Relaxed structures: P-62m Pd2Si(10-10) on Cmc21 Ag2GeS3(100)

2 cells of Pd2Si(10-10) on 1 of Ag2GeS3(100), with [1-210] along [001]; the film is strained by +0.2% and −0.5% in the plane and +0.4% along its normal. The learned potential PET-MAD placed the film on the substrate, for up to three pairs of terminations. DFT then relaxed up to 6 Å on each side of the interface, with the rest of the substrate held and the rest of the film rigid, and the same atoms of each slab alone.

The interface (16 Ag, 8 Ge, 36 Pd, 24 S and 18 Si atoms), relaxed in r2SCAN+rVV10:
102
Lattice="6.4303 0 0 0 6.995 0 0 0 51.84" pbc="T T F"
S 0.734 2.043 6.639
S 3.943 4.957 6.634
Ag 3.017 2.766 7.287
Ag 6.223 4.227 7.283
Ge 0.211 1.108 8.521
Ge 3.424 5.888 8.518
S 4.315 0.989 8.592
S 1.099 6.005 8.585
S 0.745 2.107 10.387
Ag 3.218 2.52 10.369
Ag 0.007 4.477 10.37
S 3.961 4.892 10.386
Ag 6.422 1.037 12.599
S 3.93 1.36 12.555
S 0.715 5.635 12.555
Ag 3.207 5.958 12.599
Ge 3.397 2.377 14.401
S 1.06 2.51 14.401
S 4.275 4.485 14.401
Ge 0.181 4.618 14.401
Ag 6.422 1.037 16.203
S 3.93 1.36 16.247
S 0.715 5.635 16.247
Ag 3.207 5.958 16.203
S 0.715 2.138 18.41
S 3.93 4.857 18.41
Ag 3.207 2.46 18.454
Ag 6.422 4.535 18.454
S 4.275 0.988 20.256
Ge 0.181 1.121 20.256
Ge 3.397 5.875 20.256
S 1.06 6.007 20.256
S 0.715 2.138 22.102
Ag 3.207 2.46 22.058
Ag 6.422 4.535 22.058
S 3.93 4.857 22.102
S 3.968 1.3 24.164
Ag 0.053 1.02 24.337
S 0.711 5.58 24.295
Ag 3.211 5.907 24.35
Ge 3.522 2.273 26.052
Ge 0.168 4.553 26.134
S 1.126 2.446 26.171
S 4.239 4.423 26.161
S 4.113 0.981 27.715
S 0.579 5.689 27.979
Ag 3.007 5.102 28.436
Ag 1.322 1.411 28.478
Pd 5.326 1.56 29.869
Pd 5.521 5 29.88
Si 3.823 3.384 30.262
Pd 1.467 3.401 30.445
Si 3.854 6.657 30.366
Pd 1.493 6.629 30.518
Si 0.622 1.54 31.756
Pd 3.15 1.542 31.806
Pd 5.401 3.29 32.091
Si 0.671 5.002 32.103
Pd 5.425 6.765 32.113
Pd 3.167 5.011 32.257
Pd 1.505 3.139 33.463
Pd 1.511 6.899 33.461
Si 3.86 3.196 33.931
Si 3.856 6.827 33.937
Pd 5.786 1.529 34.241
Pd 5.983 5.019 34.325
Pd 2.6 1.525 35.427
Pd 2.6 5.022 35.427
Si 0.667 3.271 35.762
Si 0.667 6.769 35.762
Pd 4.728 3.272 36.147
Pd 4.728 6.77 36.147
Si 3.883 1.522 37.636
Pd 6.416 1.512 37.635
Pd 2.182 3.266 37.637
Si 3.883 5.019 37.636
Pd 6.416 5.009 37.635
Pd 2.182 6.764 37.637
Pd 4.729 3.272 39.125
Pd 4.729 6.769 39.125
Si 0.667 3.272 39.513
Si 0.667 6.77 39.513
Pd 2.602 1.524 39.846
Pd 2.602 5.022 39.846
Pd 5.871 1.522 40.981
Pd 5.871 5.019 40.981
Si 3.858 3.278 41.342
Si 3.858 6.776 41.342
Pd 1.518 3.272 41.768
Pd 1.518 6.77 41.768
Pd 5.404 3.272 43.124
Pd 5.404 6.769 43.124
Si 0.652 1.524 43.304
Pd 3.141 1.524 43.294
Si 0.652 5.021 43.304
Pd 3.141 5.021 43.294
Pd 1.42 3.273 44.776
Pd 1.42 6.771 44.776
Si 3.812 3.273 45.002
Si 3.812 6.77 45.002
Pd 5.417 1.523 45.255
Pd 5.417 5.02 45.255

The slab of Cmc21 Ag2GeS3(100) alone (16 Ag, 8 Ge and 24 S atoms), relaxed in r2SCAN+rVV10:
48
Lattice="6.4303 0 0 0 6.995 0 0 0 34.56" pbc="T T F"
S 0.734 2.043 6.591
S 3.943 4.957 6.586
Ag 3.017 2.766 7.239
Ag 6.223 4.227 7.235
S 4.315 0.989 8.544
Ge 0.211 1.108 8.472
Ge 3.424 5.888 8.47
S 1.099 6.005 8.537
S 0.745 2.107 10.339
Ag 3.218 2.52 10.32
Ag 0.007 4.477 10.322
S 3.961 4.892 10.337
S 3.93 1.36 12.507
S 0.715 5.635 12.507
Ag 6.422 1.037 12.551
Ag 3.207 5.958 12.551
Ge 3.397 2.377 14.353
S 1.06 2.51 14.353
S 4.275 4.485 14.353
Ge 0.181 4.618 14.353
Ag 6.422 1.037 16.155
S 3.93 1.36 16.199
S 0.715 5.635 16.199
Ag 3.207 5.958 16.155
S 0.715 2.138 18.362
Ag 3.207 2.46 18.406
Ag 6.422 4.535 18.406
S 3.93 4.857 18.362
S 4.275 0.988 20.208
Ge 0.181 1.121 20.208
Ge 3.397 5.875 20.208
S 1.06 6.007 20.208
Ag 3.207 2.46 22.009
Ag 6.422 4.535 22.009
S 0.715 2.138 22.053
S 3.93 4.857 22.053
Ag 0.014 0.998 24.23
S 3.957 1.385 24.228
S 0.743 5.607 24.228
Ag 3.231 5.992 24.234
S 1.092 2.498 26.032
S 4.307 4.495 26.036
Ge 3.432 2.396 26.094
Ge 0.217 4.597 26.094
Ag 6.21 0.722 27.3
Ag 2.995 6.272 27.302
S 3.942 1.459 27.976
S 0.726 5.535 27.976

The strained slab of P-62m Pd2Si(10-10) alone (36 Pd and 18 Si atoms), relaxed in r2SCAN+rVV10:
54
Lattice="6.4303 0 0 0 6.995 0 0 0 28.8" pbc="T T F"
Pd 5.388 1.516 6.794
Pd 5.39 5.013 6.795
Si 3.78 3.266 7.048
Si 3.78 6.76 7.048
Pd 1.405 3.267 7.242
Pd 1.405 6.759 7.242
Si 0.629 1.515 8.698
Pd 3.129 1.515 8.737
Si 0.629 5.013 8.703
Pd 3.13 5.012 8.746
Pd 5.38 3.264 8.919
Pd 5.38 6.762 8.919
Pd 1.508 3.262 10.242
Pd 1.508 6.764 10.242
Si 3.843 3.265 10.7
Si 3.843 6.764 10.7
Pd 5.887 1.515 11.058
Pd 5.891 5.012 11.059
Pd 2.587 1.516 12.191
Pd 2.587 5.014 12.191
Si 0.654 3.263 12.526
Si 0.654 6.76 12.526
Pd 4.714 3.264 12.911
Pd 4.714 6.761 12.911
Si 3.869 1.513 14.4
Pd 6.402 1.504 14.399
Pd 2.168 3.258 14.401
Si 3.869 5.011 14.4
Pd 6.402 5.001 14.399
Pd 2.168 6.755 14.401
Pd 4.715 3.263 15.889
Pd 4.715 6.761 15.889
Si 0.653 3.264 16.277
Si 0.653 6.762 16.277
Pd 2.588 1.516 16.61
Pd 2.588 5.014 16.61
Pd 5.857 1.514 17.745
Pd 5.857 5.011 17.745
Si 3.845 3.27 18.106
Si 3.845 6.768 18.106
Pd 1.504 3.264 18.532
Pd 1.504 6.761 18.532
Pd 5.391 3.263 19.888
Pd 5.391 6.761 19.888
Si 0.638 1.515 20.068
Pd 3.127 1.515 20.058
Si 0.638 5.013 20.068
Pd 3.127 5.013 20.058
Pd 1.406 3.265 21.54
Pd 1.406 6.762 21.54
Si 3.799 3.264 21.766
Si 3.799 6.762 21.766
Pd 5.403 1.514 22.019
Pd 5.403 5.012 22.019

The interface (16 Ag, 8 Ge, 36 Pd, 24 S and 18 Si atoms), relaxed in r2SCAN+rVV10:
102
Lattice="6.4303 0 0 0 6.995 0 0 0 51.84" pbc="T T F"
S 0.734 2.043 6.666
S 3.943 4.957 6.661
Ag 3.017 2.766 7.314
Ag 6.223 4.227 7.31
Ge 0.211 1.108 8.548
Ge 3.424 5.888 8.545
S 4.315 0.989 8.619
S 1.099 6.005 8.612
S 0.745 2.107 10.414
Ag 3.218 2.52 10.396
Ag 0.007 4.477 10.397
S 3.961 4.892 10.412
Ag 6.422 1.037 12.626
S 3.93 1.36 12.582
S 0.715 5.635 12.582
Ag 3.207 5.958 12.626
Ge 3.397 2.377 14.428
S 1.06 2.51 14.428
S 4.275 4.485 14.428
Ge 0.181 4.618 14.428
Ag 6.422 1.037 16.23
Ag 3.207 5.958 16.23
S 3.93 1.36 16.274
S 0.715 5.635 16.274
S 0.715 2.138 18.437
S 3.93 4.857 18.437
Ag 3.207 2.46 18.481
Ag 6.422 4.535 18.481
S 4.275 0.988 20.283
Ge 0.181 1.121 20.283
Ge 3.397 5.875 20.283
S 1.06 6.007 20.283
S 0.715 2.138 22.129
Ag 3.207 2.46 22.085
Ag 6.422 4.535 22.085
S 3.93 4.857 22.129
Ag 0.01 0.866 24.248
S 3.945 1.318 24.199
S 0.772 5.484 24.368
Ag 3.26 5.909 24.393
Ge 3.33 2.304 26.033
S 0.989 2.31 26.158
S 4.285 4.413 26.194
Ge 0.207 4.465 26.224
S 3.916 1.126 27.784
S 1.082 5.416 28.055
Ag 0.126 0.996 28.231
Ag 3.893 5.665 28.468
Pd 2.455 0.98 29.869
Pd 2.205 4.064 29.92
Pd 6.226 5.936 30.174
Si 4.606 4.086 30.347
Si 4.766 0.841 30.394
Pd 0.024 2.502 30.552
Pd 3.51 6.008 31.728
Pd 3.558 2.505 31.884
Si 1.68 0.751 32.08
Si 1.645 4.258 32.158
Pd 5.77 0.632 32.53
Pd 5.726 4.341 32.507
Pd 0.99 2.492 33.906
Pd 3.212 0.736 34.002
Si 4.927 2.489 33.99
Pd 3.217 4.247 34.005
Si 4.889 5.983 34.046
Pd 1.03 5.975 34.059
Pd 5.769 0.739 35.487
Pd 5.769 4.236 35.487
Si 1.707 0.74 35.875
Si 1.707 4.237 35.875
Pd 3.642 2.489 36.208
Pd 3.642 5.987 36.208
Pd 0.425 2.49 37.411
Pd 0.425 5.987 37.411
Si 4.923 0.738 37.746
Si 4.923 4.236 37.746
Pd 2.553 0.739 38.131
Pd 2.553 4.237 38.131
Pd 0.007 0.734 39.621
Si 1.708 2.486 39.621
Pd 4.241 2.477 39.62
Pd 0.007 4.231 39.621
Si 1.708 5.984 39.621
Pd 4.241 5.974 39.62
Pd 2.547 0.735 41.114
Pd 2.547 4.232 41.114
Si 4.931 0.74 41.474
Si 4.931 4.237 41.474
Pd 0.399 2.483 41.788
Pd 0.399 5.981 41.788
Pd 3.707 2.483 42.981
Pd 3.707 5.981 42.981
Si 1.803 0.739 43.39
Si 1.803 4.237 43.39
Pd 5.816 0.736 43.724
Pd 5.816 4.233 43.724
Pd 1.155 2.485 44.904
Pd 1.155 5.983 44.904
Pd 3.416 0.736 45.238
Si 5.045 2.484 45.167
Pd 3.416 4.234 45.238
Si 5.045 5.982 45.167

The strained slab of P-62m Pd2Si(10-10) alone (36 Pd and 18 Si atoms), relaxed in r2SCAN+rVV10:
54
Lattice="6.4303 0 0 0 6.995 0 0 0 28.8" pbc="T T F"
Pd 2.406 0.808 6.767
Pd 2.406 4.143 6.769
Si 4.771 0.665 7.161
Si 4.77 4.288 7.162
Pd 0.047 2.475 7.344
Pd 0.151 5.973 7.296
Pd 3.693 2.475 8.588
Pd 3.51 5.975 8.646
Si 1.644 0.744 8.92
Si 1.643 4.22 8.921
Pd 5.735 0.665 9.373
Pd 5.734 4.286 9.373
Pd 3.16 0.76 10.806
Pd 0.955 2.476 10.774
Si 4.886 2.476 10.801
Pd 3.161 4.192 10.806
Si 4.83 5.973 10.847
Pd 0.996 5.973 10.875
Pd 5.701 0.727 12.296
Pd 5.701 4.224 12.296
Si 1.639 0.728 12.685
Si 1.639 4.225 12.685
Pd 3.574 2.477 13.018
Pd 3.574 5.975 13.018
Pd 0.357 2.478 14.221
Pd 0.357 5.975 14.221
Si 4.855 0.726 14.556
Si 4.855 4.224 14.556
Pd 2.485 0.727 14.941
Pd 2.485 4.225 14.941
Pd 6.37 0.722 16.431
Si 1.64 2.474 16.43
Pd 4.173 2.465 16.429
Pd 6.37 4.219 16.431
Si 1.64 5.972 16.43
Pd 4.173 5.962 16.429
Pd 2.479 0.723 17.924
Pd 2.479 4.22 17.924
Si 4.863 0.728 18.284
Si 4.863 4.225 18.284
Pd 0.332 2.471 18.598
Pd 0.332 5.969 18.598
Pd 3.639 2.471 19.791
Pd 3.639 5.969 19.791
Si 1.735 0.727 20.2
Si 1.735 4.225 20.2
Pd 5.748 0.724 20.534
Pd 5.748 4.221 20.534
Pd 1.087 2.473 21.714
Pd 1.087 5.971 21.714
Pd 3.348 0.724 22.048
Si 4.978 2.472 21.977
Pd 3.348 4.222 22.048
Si 4.978 5.97 21.977

The interface (16 Ag, 8 Ge, 36 Pd, 24 S and 18 Si atoms), relaxed in r2SCAN+rVV10:
102
Lattice="6.4303 0 0 0 6.995 0 0 0 51.84" pbc="T T F"
S 3.943 4.957 6.55
S 0.734 2.043 6.555
Ag 3.017 2.766 7.203
Ag 6.223 4.227 7.199
Ge 0.211 1.108 8.436
Ge 3.424 5.888 8.434
S 4.315 0.989 8.508
S 1.099 6.005 8.501
S 0.745 2.107 10.302
Ag 3.218 2.52 10.284
Ag 0.007 4.477 10.286
S 3.961 4.892 10.301
Ag 6.422 1.037 12.515
S 3.93 1.36 12.471
S 0.715 5.635 12.471
Ag 3.207 5.958 12.515
Ge 3.397 2.377 14.316
S 1.06 2.51 14.316
S 4.275 4.485 14.316
Ge 0.181 4.618 14.316
Ag 6.422 1.037 16.118
Ag 3.207 5.958 16.118
S 3.93 1.36 16.163
S 0.715 5.635 16.163
S 0.715 2.138 18.325
S 3.93 4.857 18.325
Ag 3.207 2.46 18.37
Ag 6.422 4.535 18.37
S 4.275 0.988 20.171
Ge 0.181 1.121 20.171
Ge 3.397 5.875 20.171
S 1.06 6.007 20.171
S 0.715 2.138 22.017
Ag 3.207 2.46 21.973
Ag 6.422 4.535 21.973
S 3.93 4.857 22.017
S 3.949 1.375 24.124
Ag 0.005 1.013 24.22
S 0.708 5.613 24.233
Ag 3.195 5.984 24.21
Ge 3.474 2.398 25.988
S 1.111 2.505 26
S 4.232 4.543 26.049
Ge 0.15 4.625 26.099
S 4.268 1.226 27.687
S 0.616 5.647 28.016
Ag 3.177 5.763 28.192
Ag 0.949 1.582 28.281
Pd 5.279 2.197 29.936
Pd 5.349 5.739 29.943
Pd 1.211 3.955 29.987
Si 3.722 3.982 30.005
Si 3.583 0.474 30.254
Pd 1.099 0.496 30.702
Pd 2.889 2.362 31.521
Pd 2.893 5.604 31.536
Si 0.465 2.475 31.818
Si 0.491 5.524 31.884
Pd 5.019 3.995 32.246
Pd 4.938 0.46 32.289
Pd 2.048 0.496 33.501
Pd 1.901 3.972 33.524
Si 3.822 2.241 33.807
Si 3.824 5.727 33.816
Pd 6.204 2.211 34.125
Pd 6.211 5.751 34.162
Si 0.613 0.486 35.673
Pd 4.51 0.476 35.671
Pd 2.313 2.23 35.673
Si 0.613 3.983 35.673
Pd 4.51 3.973 35.671
Pd 2.313 5.728 35.673
Pd 6.197 2.236 37.161
Pd 6.197 5.733 37.161
Si 3.828 2.236 37.549
Si 3.828 5.734 37.549
Pd 1.893 0.489 37.882
Pd 1.893 3.986 37.882
Pd 5.111 0.489 39.086
Pd 5.111 3.986 39.086
Si 0.613 2.235 39.42
Si 0.613 5.733 39.42
Pd 2.983 2.236 39.805
Pd 2.983 5.734 39.805
Pd 1.266 0.488 41.233
Pd 1.266 3.985 41.233
Si 3.838 0.489 41.257
Pd 5.535 2.238 41.317
Si 3.838 3.986 41.257
Pd 5.535 5.735 41.317
Pd 2.937 2.236 42.689
Pd 2.937 5.734 42.689
Si 0.6 2.247 43.209
Si 0.6 5.745 43.209
Pd 5.02 0.489 43.508
Pd 5.02 3.987 43.508
Pd 2.051 0.484 44.678
Pd 2.051 3.981 44.678
Si 3.847 2.24 44.927
Si 3.847 5.738 44.927
Pd 6.214 2.236 45.351
Pd 6.214 5.733 45.351

The strained slab of P-62m Pd2Si(10-10) alone (36 Pd and 18 Si atoms), relaxed in r2SCAN+rVV10:
54
Lattice="6.4303 0 0 0 6.995 0 0 0 28.8" pbc="T T F"
Pd 5.345 2.34 6.716
Pd 5.346 5.84 6.716
Si 3.698 0.593 6.824
Si 3.7 4.09 6.825
Pd 1.181 0.593 7.096
Pd 1.18 4.09 7.095
Pd 2.951 2.342 8.248
Pd 2.951 5.838 8.248
Si 0.514 2.341 8.583
Si 0.514 5.839 8.584
Pd 5.025 0.592 8.991
Pd 5.034 4.09 8.985
Pd 1.944 0.592 10.188
Pd 1.946 4.09 10.189
Si 3.839 2.342 10.51
Si 3.839 5.838 10.51
Pd 6.223 2.341 10.864
Pd 6.223 5.839 10.864
Si 0.633 0.596 12.366
Pd 4.529 0.586 12.365
Pd 2.333 2.34 12.366
Si 0.633 4.093 12.366
Pd 4.529 4.083 12.365
Pd 2.333 5.837 12.366
Pd 6.216 2.345 13.854
Pd 6.216 5.843 13.854
Si 3.848 2.346 14.243
Si 3.848 5.843 14.243
Pd 1.913 0.598 14.576
Pd 1.913 4.096 14.576
Pd 5.13 0.598 15.779
Pd 5.13 4.096 15.779
Si 0.633 2.345 16.113
Si 0.633 5.842 16.113
Pd 3.002 2.346 16.498
Pd 3.002 5.843 16.498
Pd 1.286 0.597 17.926
Pd 1.286 4.095 17.926
Si 3.857 0.599 17.951
Pd 5.555 2.348 18.01
Si 3.857 4.096 17.951
Pd 5.555 5.845 18.01
Pd 2.957 2.346 19.382
Pd 2.957 5.844 19.382
Si 0.62 2.357 19.903
Si 0.62 5.855 19.903
Pd 5.04 0.599 20.201
Pd 5.04 4.096 20.201
Pd 2.071 0.594 21.371
Pd 2.071 4.091 21.371
Si 3.867 2.35 21.621
Si 3.867 5.848 21.621
Pd 6.234 2.345 22.044
Pd 6.234 5.843 22.044
